Relaxed point defects in ZnHgAs2P2 (P21/c)

Each is one defect in a periodic cell, named by the atoms that it adds and removes. Nearby atoms may have rearranged, and its site needn't be the most stable one. Unless it was free, the lattice is the bulk crystal's, which may come from another functional.

One Hg vacancy (As16Hg7P16Zn8, charge -2), relaxed in r2SCAN:
47
Lattice="1.6996 7.5341 -7.8363 -1.6996 7.5341 7.8363 7.744 0 7.8797" pbc="T T T"
P 1.785 9.416 -4.781
Zn 1.655 5.611 -4.734
As 3.182 7.555 -4.497
As 3.847 7.924 -2.199
Hg 6.223 6.929 -1.666
P 0.883 1.831 -0.859
P 0.86 9.4 -0.868
Zn 0.757 5.744 -0.837
Zn 0.793 13.367 -0.844
P 2.166 7.665 -0.6
As 2.206 3.745 -0.473
As 2.199 11.301 -0.528
P 7.261 7.395 0.649
As 3.036 2.998 1.709
Hg 3.257 8.17 1.679
As 3.036 10.851 1.721
As 5.573 7.062 2.219
Hg 5.1 4.438 2.25
Hg 5.193 12.28 2.254
Zn -0.056 5.479 3.083
P 0.04 9.473 3.051
P 1.42 3.615 3.273
P 1.366 11.192 3.303
As 1.319 7.544 3.424
P 6.371 3.882 4.546
As 6.419 7.512 4.461
P 6.37 11.422 4.517
P 7.707 5.593 4.81
Zn 7.859 9.55 4.756
Hg 2.472 3.029 5.577
Hg 2.444 10.596 5.606
As 2.129 7.956 5.691
As 4.733 11.763 6.144
As 4.729 4.225 6.164
Hg 4.476 6.921 6.241
P 0.534 7.683 7.343
As 5.513 3.772 8.434
As 5.532 11.314 8.411
P 5.561 7.389 8.524
Zn 6.999 1.772 8.725
P 6.872 5.652 8.749
Zn 6.969 9.303 8.706
P 6.88 13.202 8.74
As 3.768 7.346 10.02
As 4.766 7.506 12.246
P 6.027 5.575 12.649
Zn 6.143 9.551 12.646

One Hg vacancy (As16Hg7P16Zn8, charge -4), relaxed in r2SCAN:
47
Lattice="1.6996 7.5341 -7.8363 -1.6996 7.5341 7.8363 7.744 0 7.8797" pbc="T T T"
As 3.192 7.654 -5.108
P 1.749 9.473 -4.865
Zn 1.699 5.662 -4.812
As 3.676 7.706 -2.417
Hg 6.078 7.031 -1.654
Zn 0.799 5.755 -0.791
P 0.915 9.393 -0.833
Zn 0.795 13.359 -0.763
P 0.856 1.832 -0.745
As 2.246 3.731 -0.476
P 2.226 7.66 -0.534
As 2.279 11.298 -0.541
P 7.243 7.371 0.645
As 3.022 3.039 1.744
Hg 3.314 8.214 1.687
As 3.053 10.888 1.75
As 5.592 7.065 2.247
Hg 5.13 4.425 2.299
Hg 5.189 12.34 2.295
Zn -0.036 5.532 3.044
P 0.069 9.508 3.038
P 1.406 3.643 3.302
As 1.363 7.578 3.334
P 1.401 11.212 3.355
As 6.445 7.525 4.49
P 6.438 11.446 4.534
P 6.465 3.89 4.575
P 7.784 5.642 4.815
Zn 7.926 9.526 4.78
Hg 2.598 2.728 5.566
Hg 2.569 10.273 5.646
As 1.883 7.743 5.79
As 4.705 4.293 6.069
As 4.707 11.792 6.079
Hg 4.365 7.061 6.221
P 0.364 7.693 7.845
As 5.402 3.825 8.365
As 5.451 11.281 8.354
P 5.579 7.407 8.518
Zn 6.856 1.86 8.7
P 6.838 5.633 8.724
Zn 6.979 9.33 8.706
P 6.804 13.127 8.717
As 3.826 7.398 10.067
As 4.8 7.527 12.305
P 6.087 5.613 12.674
Zn 6.247 9.518 12.697

One Zn vacancy (As16Hg8P16Zn7, charge -2), loosely relaxed in r2SCAN:
47
Lattice="1.6996 7.5341 -7.8363 -1.6996 7.5341 7.8363 7.744 0 7.8797" pbc="T T T"
Zn 1.613 5.516 -4.751
P 1.793 9.518 -4.785
As 3.032 7.558 -4.412
As 3.89 8.017 -2.181
Hg 6.205 6.91 -1.655
P 0.88 1.867 -0.859
P 0.883 9.404 -0.869
Zn 0.736 13.303 -0.892
Zn 0.705 5.785 -0.806
P 2.193 7.668 -0.622
As 2.203 3.775 -0.51
As 2.214 11.305 -0.514
P 7.264 7.413 0.654
As 3.041 3.25 1.727
As 3.048 10.792 1.724
Hg 3.068 8.041 1.789
As 5.56 7.14 2.228
Hg 5.253 4.508 2.277
Hg 5.312 11.975 2.311
P 0.047 9.465 3.055
P 1.349 3.766 3.229
P 1.385 11.182 3.296
As 1.12 7.397 3.451
As 6.432 7.53 4.467
P 6.369 3.893 4.57
P 6.409 11.455 4.601
P 7.708 5.601 4.823
Zn 7.865 9.579 4.767
Hg 2.425 3.159 5.451
As 2.148 7.982 5.6
Hg 2.45 10.619 5.602
As 4.727 4.208 6.181
Hg 4.443 6.882 6.219
As 4.722 11.766 6.171
P 0.496 7.667 7.215
As 5.608 3.813 8.425
As 5.552 11.315 8.415
P 5.59 7.374 8.461
Zn 6.996 1.785 8.733
Zn 6.986 9.295 8.713
P 6.884 13.223 8.736
P 6.927 5.709 8.85
Hg 1.58 8.101 9.495
As 3.909 7.089 10.058
As 4.783 7.483 12.306
P 6.098 5.578 12.582
Zn 6.144 9.561 12.622

One As vacancy (As15Hg8P16Zn8, charge +1), loosely relaxed in r2SCAN:
47
Lattice="1.6996 7.5341 -7.8363 -1.6996 7.5341 7.8363 7.744 0 7.8797" pbc="T T T"
P 1.778 9.52 -4.856
Zn 1.542 5.501 -4.766
As 2.953 7.539 -4.415
As 3.887 8.034 -2.229
Hg 6.162 6.892 -1.66
P 0.927 9.427 -0.898
Zn 0.757 13.28 -0.867
Zn 0.837 5.672 -0.791
P 0.921 1.953 -0.743
P 2.22 7.669 -0.654
As 2.236 11.318 -0.537
As 2.206 3.71 -0.074
P 7.209 7.391 0.635
Hg 3.183 8.104 1.67
As 3.043 10.815 1.74
As 5.549 7.093 2.246
Hg 5.22 12.145 2.271
Hg 5.658 4.444 2.352
P 1.441 3.625 2.981
Zn -0.088 5.437 3.066
P 0.037 9.462 3.07
P 1.326 11.198 3.289
As 1.3 7.526 3.461
As 6.435 7.515 4.49
P 6.352 11.428 4.526
P 6.387 3.864 4.686
Zn 7.825 9.566 4.763
P 7.724 5.588 4.873
Hg 2.417 3.168 5.342
As 2.157 8.038 5.679
Hg 2.264 10.736 5.72
As 4.683 11.765 6.105
As 4.669 4.24 6.179
Hg 4.438 6.899 6.204
P 0.452 7.665 7.203
As 5.587 11.276 8.294
As 5.496 3.801 8.421
P 5.576 7.418 8.462
Zn 6.886 1.761 8.691
P 6.864 5.684 8.726
Zn 7.017 9.285 8.691
P 6.861 13.217 8.711
Hg 1.472 7.763 9.491
As 3.931 7.23 10.086
As 4.773 7.526 12.341
P 6.018 5.575 12.639
Zn 6.175 9.559 12.688

One As vacancy (As15Hg8P16Zn8, charge -1), relaxed in r2SCAN:
47
Lattice="1.6996 7.5341 -7.8363 -1.6996 7.5341 7.8363 7.744 0 7.8797" pbc="T T T"
Zn 1.43 5.251 -4.787
P 1.86 9.317 -4.79
As 3.645 7.666 -2.505
Hg 5.938 7.16 -1.479
P 0.842 1.873 -0.852
P 0.888 9.383 -0.881
Zn 0.767 5.812 -0.809
Zn 0.812 13.261 -0.846
As 2.174 3.78 -0.556
P 2.228 7.665 -0.641
As 2.268 11.256 -0.572
P 7.275 7.443 0.677
As 2.955 3.442 1.741
Hg 3.214 8.165 1.666
As 3.031 10.852 1.708
As 5.575 7.12 2.228
Hg 5.294 4.483 2.285
Hg 5.329 11.907 2.316
Zn -0.101 5.496 3.095
P 0.047 9.491 3.071
P 1.293 3.602 3.337
P 1.414 11.186 3.335
As 1.299 7.561 3.446
As 6.423 7.559 4.461
P 6.35 3.905 4.594
P 6.387 11.419 4.611
Zn 7.952 9.562 4.71
P 7.679 5.625 4.849
Hg 2.536 2.703 5.527
As 2.158 7.995 5.677
Hg 2.541 10.615 5.659
As 4.636 4.226 6.154
Hg 4.493 6.903 6.205
As 4.728 11.893 6.175
P 0.471 7.694 7.262
As 5.544 3.781 8.386
As 5.554 11.323 8.393
P 5.547 7.419 8.509
P 6.861 5.688 8.749
Zn 7.015 9.316 8.711
P 6.894 13.24 8.724
Zn 7.007 1.822 8.81
Hg 1.826 8.433 9.332
As 3.883 7.054 10.109
As 4.676 7.538 12.367
Zn 6.117 9.547 12.626
P 5.996 5.631 12.665

One As vacancy (As15Hg8P16Zn8, charge -3), loosely relaxed in r2SCAN:
47
Lattice="1.6996 7.5341 -7.8363 -1.6996 7.5341 7.8363 7.744 0 7.8797" pbc="T T T"
Zn 1.619 5.296 -4.859
P 1.669 9.857 -4.887
Hg 2.641 7.537 -4.659
As 3.943 7.878 -2.28
Hg 6.279 7.149 -1.556
P 0.94 1.827 -0.881
Zn 0.865 5.745 -0.867
P 0.958 9.384 -0.895
Zn 0.842 13.335 -0.88
P 2.295 7.662 -0.631
As 2.279 3.719 -0.461
As 2.271 11.295 -0.548
P 7.397 7.386 0.697
Hg 3.315 8.148 1.696
As 3.098 10.845 1.698
As 3.034 3.045 1.778
Hg 5.209 4.373 2.202
As 5.659 7.034 2.201
Hg 5.254 12.301 2.196
Zn -0.076 5.54 3.026
P 0.102 9.472 3.008
P 1.475 3.821 3.32
P 1.447 11.143 3.3
As 1.343 7.544 3.409
As 6.549 7.51 4.418
P 6.435 3.879 4.52
P 6.344 11.455 4.491
Zn 7.896 9.63 4.746
P 7.804 5.55 4.765
Hg 2.549 2.917 5.59
Hg 2.536 10.554 5.609
As 2.161 7.933 5.68
As 4.734 4.279 6.053
As 4.704 11.89 6.076
Hg 4.563 6.958 6.15
P 0.565 7.661 7.346
As 5.511 3.822 8.308
As 5.537 11.294 8.285
P 5.61 7.412 8.481
Zn 7.019 1.877 8.655
P 6.914 5.67 8.675
Zn 7.032 9.314 8.662
P 6.921 13.101 8.681
As 3.829 7.377 9.995
As 4.812 7.523 12.236
P 6.047 5.579 12.619
Zn 6.218 9.542 12.611

One As vacancy (As15Hg8P16Zn8, charge -5), loosely relaxed in r2SCAN:
47
Lattice="1.6996 7.5341 -7.8363 -1.6996 7.5341 7.8363 7.744 0 7.8797" pbc="T T T"
Zn 1.7 5.562 -4.709
P 1.81 9.47 -4.712
As 3.103 7.586 -4.294
As 3.938 8.085 -2.048
Hg 6.071 6.492 -1.607
P 0.804 1.917 -0.893
Zn 0.804 5.643 -0.895
P 0.815 9.463 -0.864
Zn 0.669 13.24 -0.859
P 2.134 7.703 -0.615
As 2.197 11.324 -0.549
As 2.262 3.71 -0.399
P 7.282 7.427 0.633
Hg 3.405 8.188 1.645
As 3.039 10.869 1.698
Hg 3.904 4.578 1.813
As 5.611 6.935 2.196
Hg 5.235 12.19 2.23
Zn 0.034 5.459 3.145
P 0.144 9.394 3.085
P 1.49 3.617 3.274
P 1.403 11.165 3.309
As 1.469 7.527 3.474
P 6.512 3.909 4.014
P 6.377 11.44 4.416
As 6.377 7.516 4.466
P 7.712 5.597 4.743
Zn 7.816 9.554 4.74
Hg 2.569 3.361 5.54
As 2.231 8.061 5.725
Hg 2.477 10.976 5.677
As 5.048 3.955 6.1
Hg 4.371 6.504 6.141
As 4.966 11.463 6.321
P 0.388 7.677 7.132
P 5.624 7.414 8.419
As 5.559 3.812 8.56
Zn 7.005 1.793 8.798
P 6.939 5.702 8.78
Zn 6.926 9.425 8.783
P 6.885 13.227 8.825
As 5.431 11.392 9.09
Hg 1.445 7.95 9.423
As 3.928 7.287 10.03
As 4.696 7.542 12.348
P 6.012 5.609 12.601
Zn 6.146 9.613 12.569

One As vacancy (As15Hg8P16Zn8, charge -2, atomic moments summing to 0.5 μB), relaxed in r2SCAN:
47
Lattice="1.6996 7.5341 -7.8363 -1.6996 7.5341 7.8363 7.744 0 7.8797" pbc="T T T"
P 1.648 9.744 -4.912
Zn 1.609 5.306 -4.842
Hg 2.838 7.551 -4.526
As 3.99 7.921 -2.162
Hg 6.327 7.037 -1.6
P 0.936 1.824 -0.895
Zn 0.85 5.738 -0.859
P 0.942 9.38 -0.915
Zn 0.85 13.353 -0.913
P 2.273 7.662 -0.62
As 2.248 11.294 -0.558
As 2.265 3.719 -0.471
P 7.366 7.41 0.677
Hg 3.327 8.163 1.696
As 3.101 10.847 1.685
As 3.033 3.017 1.75
Hg 5.186 4.373 2.204
As 5.647 7.029 2.191
Hg 5.236 12.314 2.196
Zn -0.053 5.543 3.021
P 0.106 9.46 3.016
P 1.428 3.747 3.267
P 1.456 11.142 3.292
As 1.364 7.548 3.414
As 6.512 7.512 4.417
P 6.426 3.88 4.513
P 6.352 11.455 4.489
Zn 7.868 9.613 4.728
P 7.78 5.568 4.775
Hg 2.488 3.016 5.537
Hg 2.522 10.584 5.623
As 2.163 7.954 5.685
As 4.729 4.281 6.06
As 4.746 11.845 6.118
Hg 4.544 6.958 6.164
P 0.563 7.666 7.347
As 5.503 3.823 8.316
As 5.582 11.307 8.347
P 5.607 7.416 8.473
Zn 6.998 1.878 8.62
P 6.907 5.671 8.68
Zn 7.046 9.305 8.665
P 6.946 13.176 8.677
As 3.826 7.38 9.983
As 4.812 7.524 12.222
P 6.049 5.583 12.599
Zn 6.207 9.546 12.605

One As vacancy (As15Hg8P16Zn8, charge -4, atomic moments summing to 0.6 μB), relaxed in r2SCAN:
47
Lattice="1.6996 7.5341 -7.8363 -1.6996 7.5341 7.8363 7.744 0 7.8797" pbc="T T T"
Zn 1.695 5.57 -4.707
P 1.802 9.464 -4.724
As 3.099 7.581 -4.295
As 3.941 8.074 -2.057
Hg 6.078 6.499 -1.609
P 0.831 1.942 -0.861
Zn 0.784 5.66 -0.885
P 0.829 9.47 -0.866
Zn 0.673 13.248 -0.86
P 2.141 7.705 -0.613
As 2.203 11.327 -0.545
As 2.257 3.727 -0.401
P 7.287 7.426 0.629
Hg 3.409 8.181 1.646
As 3.048 10.862 1.714
Hg 3.984 4.549 1.822
As 5.624 6.95 2.197
Hg 5.225 12.219 2.233
Zn 0.001 5.473 3.131
P 0.14 9.382 3.099
P 1.436 3.611 3.263
P 1.38 11.162 3.312
As 1.471 7.518 3.472
P 6.513 3.912 4.008
P 6.373 11.446 4.407
As 6.375 7.518 4.469
P 7.711 5.595 4.745
Zn 7.797 9.556 4.749
Hg 2.579 3.332 5.541
Hg 2.526 10.926 5.647
As 2.23 8.047 5.722
As 5.047 3.956 6.073
Hg 4.374 6.502 6.144
As 4.981 11.478 6.334
P 0.394 7.678 7.135
P 5.617 7.423 8.419
As 5.538 3.823 8.542
Zn 6.966 1.811 8.787
P 6.923 5.705 8.778
Zn 6.925 9.431 8.786
P 6.892 13.23 8.826
As 5.443 11.395 9.087
Hg 1.447 7.883 9.425
As 3.935 7.307 10.038
As 4.703 7.542 12.359
P 6.01 5.608 12.608
Zn 6.129 9.613 12.58

One P vacancy (As16Hg8P15Zn8, charge +1), relaxed in r2SCAN:
47
Lattice="1.6996 7.5341 -7.8363 -1.6996 7.5341 7.8363 7.744 0 7.8797" pbc="T T T"
Zn 1.4 5.211 -4.827
As 2.051 9.086 -4.506
As 3.564 7.903 -2.597
Hg 6.068 6.897 -1.76
P 0.924 1.845 -0.811
Zn 0.793 5.777 -0.822
P 0.87 9.38 -0.787
Zn 0.81 13.286 -0.832
P 2.201 7.674 -0.718
As 2.222 3.767 -0.527
As 2.237 11.268 -0.536
P 7.197 7.398 0.637
Hg 3.265 8.142 1.62
As 3.039 10.814 1.703
As 3.027 3.371 1.753
As 5.562 7.058 2.239
Hg 5.321 4.426 2.326
Hg 5.339 11.821 2.329
Zn -0.054 5.426 3.124
P 0.055 9.422 3.102
P 1.393 11.151 3.313
P 1.441 3.588 3.402
As 1.337 7.5 3.398
As 6.425 7.515 4.469
P 6.383 3.867 4.626
P 6.415 11.392 4.615
P 7.704 5.6 4.847
Zn 7.889 9.521 4.85
As 2.211 7.938 5.627
Hg 2.463 10.561 5.595
Hg 2.63 2.837 5.77
Hg 4.538 6.893 6.238
As 4.713 11.731 6.152
As 4.757 4.208 6.262
P 0.541 7.656 7.231
As 5.534 11.289 8.394
As 5.649 3.726 8.49
P 5.596 7.353 8.521
Zn 7.036 1.648 8.747
P 6.856 13.222 8.687
P 6.942 5.646 8.778
Zn 6.976 9.289 8.77
Hg 1.928 8.387 9.288
As 3.92 6.96 10.074
As 4.736 7.516 12.297
P 6.022 5.608 12.679
Zn 6.145 9.538 12.679

One P vacancy (As16Hg8P15Zn8, charge -1), loosely relaxed in r2SCAN:
47
Lattice="1.6996 7.5341 -7.8363 -1.6996 7.5341 7.8363 7.744 0 7.8797" pbc="T T T"
Zn 1.597 5.532 -4.756
P 1.836 9.599 -4.766
As 2.951 7.603 -4.5
As 3.806 7.787 -2.231
Hg 6.215 6.883 -1.625
Zn 0.789 5.711 -0.888
P 0.866 9.388 -0.897
P 0.876 1.874 -0.839
Zn 0.81 13.332 -0.814
P 2.153 7.649 -0.599
As 2.23 11.272 -0.567
As 2.219 3.76 -0.446
P 7.257 7.399 0.638
Hg 3.377 8.163 1.624
As 3.02 10.825 1.706
As 2.57 3.611 2.001
Hg 5.087 4.19 2.113
As 5.578 6.928 2.186
Hg 5.284 12.008 2.266
Zn -0.26 5.787 3.046
P 0.055 9.451 3.055
P 1.357 11.181 3.3
As 1.389 7.555 3.404
As 6.425 7.508 4.395
P 6.36 3.852 4.522
P 6.391 11.382 4.543
Zn 7.902 9.516 4.7
P 7.679 5.573 4.797
Hg 2.43 10.609 5.6
As 2.162 7.97 5.674
Hg 2.726 2.723 5.943
As 4.753 4.283 6.137
As 4.735 11.735 6.137
Hg 4.534 7.021 6.164
P 0.517 7.708 7.298
As 5.547 3.737 8.387
As 5.565 11.285 8.375
P 5.57 7.392 8.481
P 6.885 5.636 8.695
Zn 7.006 9.302 8.705
P 6.877 13.195 8.722
Zn 7.032 1.739 8.815
Hg 1.611 8.588 9.622
As 3.84 7.129 10.024
As 4.73 7.516 12.261
Zn 6.153 9.558 12.648
P 6.002 5.57 12.682

One P vacancy (As16Hg8P15Zn8, charge -3), relaxed in r2SCAN:
47
Lattice="1.6996 7.5341 -7.8363 -1.6996 7.5341 7.8363 7.744 0 7.8797" pbc="T T T"
Zn 1.636 5.542 -4.685
P 1.794 9.427 -4.732
As 3.059 7.528 -4.403
As 3.876 8.29 -2.22
Hg 6.006 6.98 -1.583
P 0.902 9.383 -0.86
P 0.897 1.832 -0.841
Zn 0.852 5.729 -0.833
Zn 0.842 13.232 -0.758
P 2.262 7.675 -0.643
As 2.267 3.714 -0.538
As 2.31 11.249 -0.528
P 7.268 7.362 0.658
Hg 3.363 8.18 1.639
As 2.816 3.489 1.833
As 3.026 10.85 1.765
Hg 5.244 4.202 2.231
As 5.592 6.95 2.236
Hg 5.361 11.918 2.29
P 0.072 9.486 3.072
Zn -0.187 5.704 3.171
As 1.366 7.586 3.411
P 1.382 11.195 3.375
Hg 1.553 4.182 4.487
As 6.36 7.469 4.497
P 6.395 3.85 4.604
P 6.399 11.389 4.609
Zn 7.883 9.46 4.755
P 7.694 5.592 4.857
Hg 2.542 10.507 5.63
As 2.205 7.906 5.685
As 4.645 3.929 6.152
Hg 4.46 6.569 6.205
As 4.743 11.785 6.191
P 0.521 7.655 7.27
As 5.614 3.705 8.408
As 5.622 11.277 8.404
P 5.609 7.321 8.502
Zn 7.032 9.255 8.714
Zn 7.042 1.706 8.822
P 6.958 5.603 8.775
P 6.912 13.197 8.78
Hg 1.628 8.44 9.567
As 3.883 7.059 10.052
As 4.671 7.519 12.323
Zn 6.153 9.526 12.645
P 5.961 5.614 12.743

One P vacancy (As16Hg8P15Zn8, charge -2, atomic moments summing to 0.6 μB), relaxed in r2SCAN:
47
Lattice="1.6996 7.5341 -7.8363 -1.6996 7.5341 7.8363 7.744 0 7.8797" pbc="T T T"
Zn 1.615 5.49 -4.682
P 1.627 9.21 -4.705
As 3.07 7.45 -4.392
As 3.891 8.31 -2.255
Hg 6.031 7.009 -1.592
P 0.929 1.879 -0.801
Zn 0.851 5.789 -0.805
P 0.912 9.428 -0.848
Zn 0.836 13.268 -0.762
P 2.28 7.722 -0.656
As 2.317 11.304 -0.632
As 2.276 3.772 -0.445
P 7.267 7.382 0.666
Hg 3.372 8.214 1.622
As 3.041 10.877 1.692
As 3.027 3.432 1.854
Hg 5.38 4.291 2.305
As 5.599 6.992 2.253
Hg 5.348 11.953 2.297
P 0.091 9.449 3.086
Zn -0.187 5.746 3.178
P 1.384 11.171 3.327
As 1.416 7.562 3.433
Hg 1.301 3.724 4.055
As 6.31 7.445 4.546
P 6.394 11.412 4.607
P 6.422 3.85 4.651
Zn 7.774 9.426 4.833
P 7.705 5.607 4.884
Hg 2.523 10.572 5.621
As 2.22 7.945 5.706
As 4.658 3.899 6.189
Hg 4.386 6.508 6.216
As 4.747 11.816 6.194
P 0.527 7.679 7.279
As 5.631 3.744 8.438
As 5.64 11.302 8.404
P 5.586 7.365 8.482
Zn 7.039 9.273 8.732
Zn 7.026 1.735 8.786
P 6.943 5.668 8.785
P 6.921 13.221 8.784
Hg 1.597 8.329 9.574
As 3.9 7.088 10.074
As 4.701 7.543 12.336
Zn 6.194 9.541 12.672
P 5.975 5.628 12.75

One interstitial Hg atom (As16Hg9P16Zn8, charge +2), loosely relaxed in r2SCAN:
49
Lattice="1.6996 7.5341 -7.8363 -1.6996 7.5341 7.8363 7.744 0 7.8797" pbc="T T T"
P 1.67 9.478 -4.802
Zn 1.449 5.378 -4.746
As 2.735 7.471 -4.218
As 3.847 7.988 -2.142
Hg 6.167 6.913 -1.635
P 0.811 1.841 -0.853
Zn 0.734 5.762 -0.856
P 0.828 9.389 -0.889
Zn 0.646 13.203 -0.92
As 2.134 3.729 -0.622
P 2.144 7.666 -0.61
As 2.141 11.285 -0.572
P 7.22 7.394 0.634
As 2.883 3.912 1.689
Hg 3.184 8.169 1.657
As 2.93 10.85 1.681
As 5.537 7.168 2.217
Hg 5.486 4.567 2.341
Hg 5.243 11.813 2.255
Zn -0.161 5.495 3.097
P -0.013 9.45 3.063
P 1.287 3.628 3.349
P 1.313 11.165 3.307
As 1.276 7.529 3.396
As 6.39 7.539 4.454
P 6.267 11.4 4.542
P 6.308 3.869 4.64
P 7.622 5.588 4.846
Zn 7.78 9.576 4.787
Hg 2.445 3.055 5.599
As 2.166 7.964 5.61
Hg 2.44 10.58 5.559
As 4.641 11.784 6.145
As 4.636 4.272 6.179
Hg 4.498 6.951 6.219
P 0.364 7.581 7.001
As 5.541 11.28 8.348
As 5.507 3.777 8.393
P 5.592 7.397 8.474
Zn 6.911 1.746 8.706
P 6.87 5.656 8.737
Zn 6.992 9.291 8.717
P 6.84 13.201 8.728
Hg 0.738 7.285 9.386
Hg 2.672 9.372 9.741
As 3.892 7.102 10.036
As 4.699 7.513 12.308
P 5.909 5.564 12.614
Zn 6.099 9.551 12.634

One interstitial Hg atom (As16Hg9P16Zn8, charge -2), relaxed in r2SCAN:
49
Lattice="1.6996 7.5341 -7.8363 -1.6996 7.5341 7.8363 7.744 0 7.8797" pbc="T T T"
Zn 1.537 5.517 -4.772
P 1.647 9.452 -4.796
As 2.924 7.54 -4.593
As 3.616 7.633 -2.175
Hg 4.338 10.078 -1.754
Hg 6.123 7.015 -1.655
As 1.979 3.79 -1.358
P 0.752 1.847 -0.939
Zn 0.746 13.32 -0.853
Zn 0.625 5.809 -0.84
P 0.791 9.382 -0.849
As 2.176 11.266 -0.582
P 2.027 7.639 -0.426
P 7.279 7.381 0.618
Hg 3.105 3.92 0.832
Hg 3.315 8.34 1.674
As 2.927 10.947 1.694
As 5.554 7.125 2.153
Hg 5.487 4.494 2.31
Hg 5.265 11.954 2.284
P -0.015 9.479 3.009
Zn -0.097 5.492 3.051
As 3.363 3.009 3.213
As 1.273 7.562 3.217
P 1.32 11.183 3.316
P 1.178 3.578 3.709
As 6.291 7.586 4.417
P 6.392 11.452 4.548
P 6.424 3.955 4.613
P 7.638 5.752 4.806
Zn 7.788 9.524 4.787
Hg 2.697 10.291 5.42
As 2.022 7.788 5.569
As 4.649 4.241 6.132
As 4.679 11.835 6.066
Hg 4.392 6.924 6.224
P 0.423 7.718 7.286
As 5.506 11.265 8.312
As 5.457 3.715 8.369
P 5.531 7.325 8.482
Zn 6.953 1.777 8.708
P 6.813 5.567 8.735
Zn 6.912 9.26 8.711
P 6.848 13.141 8.707
Hg 1.497 8.353 9.471
As 3.793 7.061 9.977
As 4.638 7.534 12.198
Zn 6.056 9.514 12.543
P 5.985 5.673 12.619

One interstitial Hg atom (As16Hg9P16Zn8, charge -4), relaxed in r2SCAN:
49
Lattice="1.6996 7.5341 -7.8363 -1.6996 7.5341 7.8363 7.744 0 7.8797" pbc="T T T"
Zn 1.519 5.518 -4.715
P 1.649 9.435 -4.73
As 3.013 7.53 -4.551
As 3.521 7.726 -2.17
Hg 6.047 7.227 -1.712
As 2.171 3.628 -1.219
P 0.812 1.737 -0.906
Zn 0.745 5.693 -0.811
Zn 0.733 13.242 -0.801
P 0.761 9.357 -0.731
As 2.175 11.236 -0.623
P 1.898 7.641 0.025
Hg 4.12 5.557 0.077
P 7.258 7.406 0.668
As 2.653 3.476 1.668
As 2.672 11.245 1.831
Hg 3.783 8.925 1.951
As 5.529 7.029 2.207
Hg 5.181 11.838 2.344
Hg 4.984 3.882 2.676
As 1.329 7.599 2.691
P -0.044 9.462 3.027
Zn -0.11 5.538 3.074
P 1.245 3.61 3.53
P 1.131 11.156 3.795
As 6.243 7.543 4.524
P 6.433 11.409 4.6
P 6.427 3.872 4.717
P 7.609 5.713 4.855
Zn 7.801 9.458 4.886
As 1.866 7.512 5.473
Hg 2.501 2.706 5.647
Hg 2.934 9.867 5.646
As 4.632 11.811 6.082
As 4.634 4.17 6.186
Hg 4.26 6.905 6.327
P 0.464 7.595 7.345
As 5.433 3.675 8.42
As 5.313 11.32 8.387
P 5.555 7.329 8.505
Zn 6.993 1.773 8.749
P 6.793 5.511 8.734
Zn 6.81 9.428 8.719
P 6.769 13.116 8.75
Hg 1.613 8.456 9.548
As 3.805 7.012 9.982
As 4.619 7.488 12.217
Zn 6.101 9.408 12.607
P 5.99 5.66 12.664

One interstitial Hg atom (As16Hg9P16Zn8, charge -1, atomic moments summing to 0.6 μB), relaxed in r2SCAN:
49
Lattice="1.6996 7.5341 -7.8363 -1.6996 7.5341 7.8363 7.744 0 7.8797" pbc="T T T"
Zn 1.528 5.502 -4.752
P 1.667 9.447 -4.76
As 2.918 7.517 -4.483
As 3.705 7.68 -2.151
Hg 4.306 10.168 -1.792
Hg 6.203 6.988 -1.637
As 1.959 3.809 -1.366
P 0.737 1.855 -0.966
Zn 0.615 5.827 -0.864
P 0.79 9.404 -0.886
Zn 0.736 13.321 -0.881
As 2.169 11.283 -0.568
P 2.038 7.655 -0.527
P 7.285 7.397 0.636
Hg 3.067 3.848 0.816
Hg 3.229 8.259 1.647
As 2.932 10.893 1.686
As 5.528 7.145 2.138
Hg 5.427 4.535 2.313
Hg 5.243 11.95 2.265
P -0.005 9.463 3.028
As 3.386 2.93 3.148
Zn -0.093 5.48 3.08
As 1.278 7.545 3.329
P 1.324 11.179 3.299
P 1.214 3.577 3.704
As 6.27 7.58 4.403
P 6.357 11.45 4.545
P 6.402 3.954 4.606
P 7.617 5.744 4.799
Zn 7.75 9.536 4.767
Hg 2.662 10.392 5.414
As 2.099 7.863 5.606
As 4.689 11.819 6.112
As 4.678 4.218 6.175
Hg 4.431 6.88 6.231
P 0.414 7.726 7.21
As 5.507 3.732 8.407
As 5.514 11.279 8.361
P 5.54 7.341 8.482
Zn 6.995 1.782 8.727
Zn 6.938 9.272 8.71
P 6.862 13.16 8.715
P 6.846 5.603 8.75
Hg 1.45 8.251 9.436
As 3.788 7.049 9.962
As 4.629 7.534 12.18
Zn 6.034 9.528 12.528
P 5.96 5.657 12.61

One interstitial Zn atom (As16Hg8P16Zn9, charge +2), relaxed in r2SCAN:
49
Lattice="1.6996 7.5341 -7.8363 -1.6996 7.5341 7.8363 7.744 0 7.8797" pbc="T T T"
P 1.734 9.435 -4.812
Zn 1.522 5.453 -4.743
As 2.962 7.487 -4.399
As 3.856 7.933 -2.174
Hg 6.141 6.842 -1.645
Zn 0.657 5.684 -0.947
P 0.856 1.788 -0.823
P 0.858 9.261 -0.826
Zn 0.691 13.235 -0.85
As 2.13 3.717 -0.634
P 2.151 7.516 -0.648
As 2.106 11.216 -0.596
P 7.204 7.336 0.629
Zn 2.703 6.669 1.541
As 2.826 4.172 1.666
As 2.892 11.325 1.709
Hg 4.079 9.097 1.893
As 5.505 6.959 2.193
Hg 5.312 3.86 2.289
Hg 5.491 11.964 2.337
P 0.012 9.388 3.025
Zn -0.237 5.438 3.125
P 1.266 11.129 3.349
P 1.279 3.651 3.352
As 1.227 7.445 3.415
As 6.353 7.48 4.429
P 6.339 3.783 4.582
P 6.349 11.343 4.639
P 7.595 5.554 4.762
Zn 7.854 9.481 4.805
Hg 2.418 3.033 5.592
As 2.164 7.905 5.617
Hg 2.448 10.52 5.573
As 4.669 4.181 6.14
Hg 4.464 6.848 6.21
As 4.656 11.717 6.17
P 0.461 7.579 7.173
As 5.552 3.698 8.349
As 5.552 11.219 8.375
P 5.537 7.332 8.466
Zn 6.941 1.679 8.717
P 6.863 5.607 8.727
Zn 6.95 9.205 8.705
P 6.826 13.156 8.747
Hg 1.444 7.673 9.468
As 3.885 7.092 10.068
As 4.674 7.499 12.317
P 5.919 5.564 12.689
Zn 6.151 9.478 12.654
